Relaxed structures from a DFT study of SiI2 adsorbed on Si-terminated PtSi(011) (axes b < a < c)

They can include metastable forms and reference structures, such as a clean host or a free molecule. Learned potentials proposed many of the starting structures, and made any amorphous part.

A slab (I2Pt48Si49), relaxed in rev-vdW-DF2 with the first 48 atoms held:
99
Lattice="13.2958 0 0 -5.9615 11.8844 0 0 0 25" pbc="T T F"
Si 6.135 1.099 6
Si 12.101 1.52 6
Si 1.321 4.07 6
Si 7.286 4.491 6
Si -3.494 7.041 6
Si 2.472 7.462 6
Si 4.988 10.012 6
Si -2.342 10.433 6
Pt 3.877 0.831 6.859
Pt 8.06 2.352 6.859
Pt -0.938 3.802 6.859
Pt 3.245 5.323 6.859
Pt 7.544 6.773 6.859
Pt -1.569 8.294 6.859
Pt 2.729 9.744 6.859
Pt 6.912 11.265 6.859
Pt 10.164 0.376 7.21
Pt 1.167 1.826 7.21
Pt 5.35 3.347 7.21
Pt 9.648 4.797 7.21
Pt 0.535 6.318 7.21
Pt 4.834 7.768 7.21
Pt -4.279 9.289 7.21
Pt 0.019 10.739 7.21
Si 7.906 0.108 8.069
Si 10.422 2.658 8.069
Si 3.091 3.079 8.069
Si 5.607 5.629 8.069
Si -1.723 6.051 8.069
Si 0.793 8.601 8.069
Si 6.758 9.022 8.069
Si -4.021 11.572 8.069
Si 4.608 0.151 9.099
Si 7.124 2.701 9.099
Si -0.206 3.122 9.099
Si 2.31 5.672 9.099
Si 8.275 6.093 9.099
Si -2.505 8.643 9.099
Si 3.461 9.065 9.099
Si 5.977 11.615 9.099
Pt 0.567 0.984 9.958
Pt 4.866 2.433 9.958
Pt 9.049 3.955 9.958
Pt 0.051 5.405 9.958
Pt 4.234 6.926 9.958
Pt 8.533 8.376 9.958
Pt -0.58 9.897 9.958
Pt 3.719 11.347 9.958
Pt 2.128 3.473 10.232
Pt 6.959 0.47 10.256
Pt 11.172 1.963 10.26
Pt 6.356 4.93 10.293
Pt -2.676 6.418 10.268
Pt 1.545 7.909 10.266
Pt 5.808 9.387 10.269
Pt -3.278 10.866 10.259
Si 2.86 1.308 11.019
Si 8.942 1.64 11.125
Si -1.978 4.271 11.112
Si 4.129 4.612 11.131
Si 6.511 7.243 11.13
Si -0.684 7.577 11.126
Si 1.709 10.21 11.112
Si 7.789 10.546 11.159
Si -0.456 1.219 12.303
Si 5.535 1.638 12.288
Si 8.007 4.195 12.306
Si 0.713 4.635 12.27
Si 3.254 7.171 12.296
Si 9.178 7.588 12.301
Si -1.582 10.086 12.264
Si 4.412 10.567 12.3
Pt 1.542 2.436 12.89
Pt 3.591 0.374 13.039
Pt 10.007 5.402 13.04
Pt 0.919 6.922 13.05
Pt 0.403 11.322 13.012
Pt 10.531 0.984 13.067
Pt 5.227 8.399 13.057
Pt -3.932 9.876 13.096
Pt 7.83 1.9 13.208
Pt -1.25 3.406 13.186
Pt 5.683 3.892 13.168
Pt 3.035 4.885 13.212
Pt 7.215 6.351 13.217
Pt -1.798 7.833 13.21
Pt 2.44 9.335 13.195
Pt 6.722 10.862 13.295
Si 3.676 2.644 14.141
Si 1.402 0.259 14.159
Si 9.767 3.155 14.164
Si -1.002 5.686 14.161
Si 4.945 6.128 14.184
Si 7.483 8.65 14.178
Si 0.155 9.078 14.159
Si 2.652 11.622 14.158
Si 2.521 1.475 15.918
I 1.136 3.019 17.302
I 3.908 0.002 17.37

A slab (I2Pt48Si49), relaxed in rev-vdW-DF2 with the first 48 atoms held:
99
Lattice="13.2958 0 0 -5.9615 11.8844 0 0 0 25" pbc="T T F"
Si 6.135 1.099 6
Si 12.101 1.52 6
Si 1.321 4.07 6
Si 7.286 4.491 6
Si -3.494 7.041 6
Si 2.472 7.462 6
Si 4.988 10.012 6
Si -2.342 10.433 6
Pt 3.877 0.831 6.859
Pt 8.06 2.352 6.859
Pt -0.938 3.802 6.859
Pt 3.245 5.323 6.859
Pt 7.544 6.773 6.859
Pt -1.569 8.294 6.859
Pt 2.729 9.744 6.859
Pt 6.912 11.265 6.859
Pt 10.164 0.376 7.21
Pt 1.167 1.826 7.21
Pt 5.35 3.347 7.21
Pt 9.648 4.797 7.21
Pt 0.535 6.318 7.21
Pt 4.834 7.768 7.21
Pt -4.279 9.289 7.21
Pt 0.019 10.739 7.21
Si 7.906 0.108 8.069
Si 10.422 2.658 8.069
Si 3.091 3.079 8.069
Si 5.607 5.629 8.069
Si -1.723 6.051 8.069
Si 0.793 8.601 8.069
Si 6.758 9.022 8.069
Si -4.021 11.572 8.069
Si 4.608 0.151 9.099
Si 7.124 2.701 9.099
Si -0.206 3.122 9.099
Si 2.31 5.672 9.099
Si 8.275 6.093 9.099
Si -2.505 8.643 9.099
Si 3.461 9.065 9.099
Si 5.977 11.615 9.099
Pt 0.567 0.984 9.958
Pt 4.866 2.433 9.958
Pt 9.049 3.955 9.958
Pt 0.051 5.405 9.958
Pt 4.234 6.926 9.958
Pt 8.533 8.376 9.958
Pt -0.58 9.897 9.958
Pt 3.719 11.347 9.958
Pt 6.953 0.475 10.268
Pt 11.174 1.972 10.266
Pt 2.133 3.441 10.251
Pt 6.351 4.933 10.261
Pt -2.674 6.418 10.252
Pt 1.544 7.91 10.261
Pt 5.802 9.388 10.276
Pt -3.271 10.879 10.282
Si 2.842 1.303 11.129
Si 8.944 1.634 11.129
Si -1.963 4.274 11.115
Si 4.107 4.612 11.112
Si 6.551 7.239 11.098
Si -0.688 7.584 11.124
Si 1.689 10.215 11.125
Si 7.789 10.566 11.123
Si -0.426 1.262 12.275
Si 5.513 1.624 12.295
Si 8.046 4.155 12.272
Si 0.711 4.643 12.296
Si 3.207 7.205 12.272
Si 9.184 7.591 12.282
Si -1.596 10.139 12.293
Si 4.386 10.566 12.271
Pt 10.538 0.988 13.042
Pt 1.551 2.468 13.038
Pt 5.688 3.926 13.028
Pt 10.036 5.39 12.99
Pt 5.243 8.38 13.046
Pt 0.395 11.337 13.045
Pt 0.901 6.945 13.064
Pt -3.942 9.877 13.081
Pt 3.55 0.409 13.208
Pt 7.823 1.893 13.209
Pt -1.236 3.407 13.205
Pt 3.02 4.906 13.23
Pt 7.278 6.303 13.228
Pt -1.803 7.852 13.203
Pt 2.44 9.359 13.207
Pt 6.681 10.894 13.211
Si 4.964 6.148 14.017
Si 1.291 0.226 14.195
Si 3.797 2.708 14.174
Si 9.773 3.139 14.156
Si -1.017 5.697 14.178
Si 7.435 8.827 14.218
Si 0.141 9.1 14.172
Si 2.678 11.646 14.18
Si 7.617 6.89 15.527
I 5.282 6.597 16.743
I 9.353 6.37 17.202

A slab (I2Pt48Si49), relaxed in rev-vdW-DF2 with the first 48 atoms held:
99
Lattice="13.2958 0 0 -5.9615 11.8844 0 0 0 25" pbc="T T F"
Si 6.135 1.099 6
Si 12.101 1.52 6
Si 1.321 4.07 6
Si 7.286 4.491 6
Si -3.494 7.041 6
Si 2.472 7.462 6
Si 4.988 10.012 6
Si -2.342 10.433 6
Pt 3.877 0.831 6.859
Pt 8.06 2.352 6.859
Pt -0.938 3.802 6.859
Pt 3.245 5.323 6.859
Pt 7.544 6.773 6.859
Pt -1.569 8.294 6.859
Pt 2.729 9.744 6.859
Pt 6.912 11.265 6.859
Pt 10.164 0.376 7.21
Pt 1.167 1.826 7.21
Pt 5.35 3.347 7.21
Pt 9.648 4.797 7.21
Pt 0.535 6.318 7.21
Pt 4.834 7.768 7.21
Pt -4.279 9.289 7.21
Pt 0.019 10.739 7.21
Si 7.906 0.108 8.069
Si 10.422 2.658 8.069
Si 3.091 3.079 8.069
Si 5.607 5.629 8.069
Si -1.723 6.051 8.069
Si 0.793 8.601 8.069
Si 6.758 9.022 8.069
Si -4.021 11.572 8.069
Si 4.608 0.151 9.099
Si 7.124 2.701 9.099
Si -0.206 3.122 9.099
Si 2.31 5.672 9.099
Si 8.275 6.093 9.099
Si -2.505 8.643 9.099
Si 3.461 9.065 9.099
Si 5.977 11.615 9.099
Pt 0.567 0.984 9.958
Pt 4.866 2.433 9.958
Pt 9.049 3.955 9.958
Pt 0.051 5.405 9.958
Pt 4.234 6.926 9.958
Pt 8.533 8.376 9.958
Pt -0.58 9.897 9.958
Pt 3.719 11.347 9.958
Pt 11.176 1.982 10.223
Pt 6.948 0.478 10.287
Pt 2.146 3.438 10.277
Pt 6.363 4.934 10.256
Pt -2.677 6.419 10.269
Pt 1.546 7.914 10.263
Pt 5.825 9.388 10.273
Pt -3.279 10.883 10.265
Si 2.864 1.291 11.122
Si 8.924 1.671 11.113
Si -1.959 4.275 11.113
Si 4.144 4.597 11.133
Si 6.542 7.231 11.119
Si -0.682 7.58 11.125
Si 1.674 10.215 11.124
Si 7.785 10.564 11.221
Si 4.42 10.508 12.198
Si -0.374 1.194 12.274
Si 5.599 1.61 12.307
Si 8.072 4.176 12.313
Si 0.755 4.598 12.293
Si 3.246 7.126 12.283
Si 9.219 7.589 12.296
Si -1.549 10.132 12.307
Pt 10.595 0.984 12.865
Pt 5.764 3.925 13.038
Pt 0.931 6.912 13.028
Pt 5.229 8.327 12.983
Pt 1.583 2.399 13.065
Pt 10.05 5.39 13.056
Pt -3.912 9.909 13.056
Pt 0.441 11.299 13.134
Pt 3.633 0.419 13.2
Pt -1.198 3.396 13.175
Pt 3.051 4.839 13.219
Pt 7.276 6.364 13.212
Pt -1.777 7.838 13.208
Pt 2.459 9.315 13.169
Pt 7.912 1.865 13.274
Pt 6.622 10.818 13.49
Si 9.843 3.105 14.134
Si 2.818 11.586 14.143
Si 1.343 0.185 14.176
Si 3.87 2.705 14.206
Si -0.967 5.683 14.174
Si 4.993 6.096 14.158
Si 7.528 8.631 14.244
Si 0.181 9.048 14.171
Si 4.949 11.18 15.285
I 11.329 1.241 16.842
I 4.74 9.212 16.881

A slab (I2Pt48Si49), relaxed in rev-vdW-DF2 with the first 48 atoms held:
99
Lattice="13.2958 0 0 -5.9615 11.8844 0 0 0 25" pbc="T T F"
Si 6.135 1.099 6
Si 12.101 1.52 6
Si 1.321 4.07 6
Si 7.286 4.491 6
Si -3.494 7.041 6
Si 2.472 7.462 6
Si 4.988 10.012 6
Si -2.342 10.433 6
Pt 3.877 0.831 6.859
Pt 8.06 2.352 6.859
Pt -0.938 3.802 6.859
Pt 3.245 5.323 6.859
Pt 7.544 6.773 6.859
Pt -1.569 8.294 6.859
Pt 2.729 9.744 6.859
Pt 6.912 11.265 6.859
Pt 10.164 0.376 7.21
Pt 1.167 1.826 7.21
Pt 5.35 3.347 7.21
Pt 9.648 4.797 7.21
Pt 0.535 6.318 7.21
Pt 4.834 7.768 7.21
Pt -4.279 9.289 7.21
Pt 0.019 10.739 7.21
Si 7.906 0.108 8.069
Si 10.422 2.658 8.069
Si 3.091 3.079 8.069
Si 5.607 5.629 8.069
Si -1.723 6.051 8.069
Si 0.793 8.601 8.069
Si 6.758 9.022 8.069
Si -4.021 11.572 8.069
Si 4.608 0.151 9.099
Si 7.124 2.701 9.099
Si -0.206 3.122 9.099
Si 2.31 5.672 9.099
Si 8.275 6.093 9.099
Si -2.505 8.643 9.099
Si 3.461 9.065 9.099
Si 5.977 11.615 9.099
Pt 0.567 0.984 9.958
Pt 4.866 2.433 9.958
Pt 9.049 3.955 9.958
Pt 0.051 5.405 9.958
Pt 4.234 6.926 9.958
Pt 8.533 8.376 9.958
Pt -0.58 9.897 9.958
Pt 3.719 11.347 9.958
Pt 6.959 0.471 10.263
Pt 11.178 1.963 10.253
Pt 2.138 3.435 10.25
Pt 6.355 4.946 10.268
Pt -2.682 6.416 10.269
Pt 1.529 7.897 10.323
Pt 5.808 9.386 10.271
Pt -3.265 10.884 10.255
Si 2.863 1.297 11.123
Si 8.952 1.638 11.12
Si -1.97 4.265 11.085
Si 6.522 7.242 11.115
Si -0.727 7.633 11.096
Si 1.699 10.215 11.134
Si 7.805 10.55 11.125
Si 4.12 4.604 11.174
Si 3.278 7.192 12.248
Si -0.404 1.219 12.287
Si 5.562 1.658 12.284
Si 8.086 4.191 12.282
Si 0.79 4.603 12.259
Si 9.225 7.615 12.275
Si -1.56 10.16 12.292
Si 4.411 10.572 12.3
Pt 10.571 1 13.031
Pt 1.577 2.418 13.02
Pt 5.241 8.371 13.042
Pt -3.889 9.923 13.04
Pt 0.427 11.357 13.046
Pt 5.78 3.956 13.053
Pt 10.035 5.407 13.068
Pt 0.991 6.986 13.137
Pt 3.614 0.446 13.211
Pt 7.868 1.909 13.204
Pt -1.22 3.409 13.16
Pt 7.314 6.384 13.185
Pt -1.783 7.887 13.211
Pt 2.47 9.383 13.216
Pt 6.703 10.815 13.208
Pt 3.084 4.834 13.407
Si -1.014 5.715 13.988
Si 1.319 0.184 14.162
Si 3.922 2.679 14.246
Si 9.802 3.139 14.179
Si 5.091 6.139 14.151
Si 7.528 8.681 14.2
Si 0.13 9.158 14.231
Si 2.703 11.662 14.187
Si 1.974 6.074 15.123
I -0.222 5.208 16.481
I 3.028 7.486 16.917

A slab (I2Pt48Si49), relaxed in rev-vdW-DF2 with the first 48 atoms held:
99
Lattice="13.2958 0 0 -5.9615 11.8844 0 0 0 25" pbc="T T F"
Si 6.135 1.099 6
Si 12.101 1.52 6
Si 1.321 4.07 6
Si 7.286 4.491 6
Si -3.494 7.041 6
Si 2.472 7.462 6
Si 4.988 10.012 6
Si -2.342 10.433 6
Pt 3.877 0.831 6.859
Pt 8.06 2.352 6.859
Pt -0.938 3.802 6.859
Pt 3.245 5.323 6.859
Pt 7.544 6.773 6.859
Pt -1.569 8.294 6.859
Pt 2.729 9.744 6.859
Pt 6.912 11.265 6.859
Pt 10.164 0.376 7.21
Pt 1.167 1.826 7.21
Pt 5.35 3.347 7.21
Pt 9.648 4.797 7.21
Pt 0.535 6.318 7.21
Pt 4.834 7.768 7.21
Pt -4.279 9.289 7.21
Pt 0.019 10.739 7.21
Si 7.906 0.108 8.069
Si 10.422 2.658 8.069
Si 3.091 3.079 8.069
Si 5.607 5.629 8.069
Si -1.723 6.051 8.069
Si 0.793 8.601 8.069
Si 6.758 9.022 8.069
Si -4.021 11.572 8.069
Si 4.608 0.151 9.099
Si 7.124 2.701 9.099
Si -0.206 3.122 9.099
Si 2.31 5.672 9.099
Si 8.275 6.093 9.099
Si -2.505 8.643 9.099
Si 3.461 9.065 9.099
Si 5.977 11.615 9.099
Pt 0.567 0.984 9.958
Pt 4.866 2.433 9.958
Pt 9.049 3.955 9.958
Pt 0.051 5.405 9.958
Pt 4.234 6.926 9.958
Pt 8.533 8.376 9.958
Pt -0.58 9.897 9.958
Pt 3.719 11.347 9.958
Pt 6.952 0.469 10.261
Pt 11.177 1.971 10.264
Pt 2.136 3.431 10.252
Pt 6.358 4.938 10.288
Pt -2.675 6.416 10.269
Pt 1.544 7.909 10.259
Pt 5.801 9.383 10.276
Pt -3.269 10.878 10.257
Si 2.859 1.286 11.13
Si 8.95 1.633 11.127
Si -1.973 4.271 11.121
Si 4.1 4.637 11.094
Si 6.533 7.247 11.11
Si -0.689 7.586 11.119
Si 1.698 10.212 11.123
Si 7.797 10.552 11.13
Si -0.422 1.208 12.299
Si 5.572 1.621 12.256
Si 8.057 4.188 12.28
Si 0.703 4.604 12.265
Si 3.211 7.185 12.273
Si 9.213 7.602 12.28
Si -1.567 10.138 12.294
Si 4.394 10.555 12.292
Pt 10.551 0.979 13.046
Pt 1.57 2.41 13.028
Pt 5.718 3.93 13.037
Pt 10.031 5.404 13.041
Pt 0.89 6.926 13.024
Pt -3.889 9.901 13.042
Pt 5.206 8.35 13.066
Pt 0.413 11.335 13.058
Pt 3.611 0.426 13.242
Pt 7.856 1.901 13.213
Pt -1.226 3.384 13.195
Pt 2.986 4.904 13.244
Pt 7.287 6.38 13.192
Pt -1.791 7.848 13.205
Pt 2.433 9.344 13.207
Pt 6.692 10.793 13.216
Si 5.014 6.099 14.034
Si 1.307 0.171 14.149
Si -1.008 5.681 14.148
Si 3.968 2.642 14.201
Si 9.795 3.15 14.174
Si 7.507 8.662 14.198
Si 0.155 9.079 14.179
Si 2.691 11.632 14.178
Si 2.878 4.209 15.547
I 4.585 6.006 16.696
I 1.019 3.885 17.137
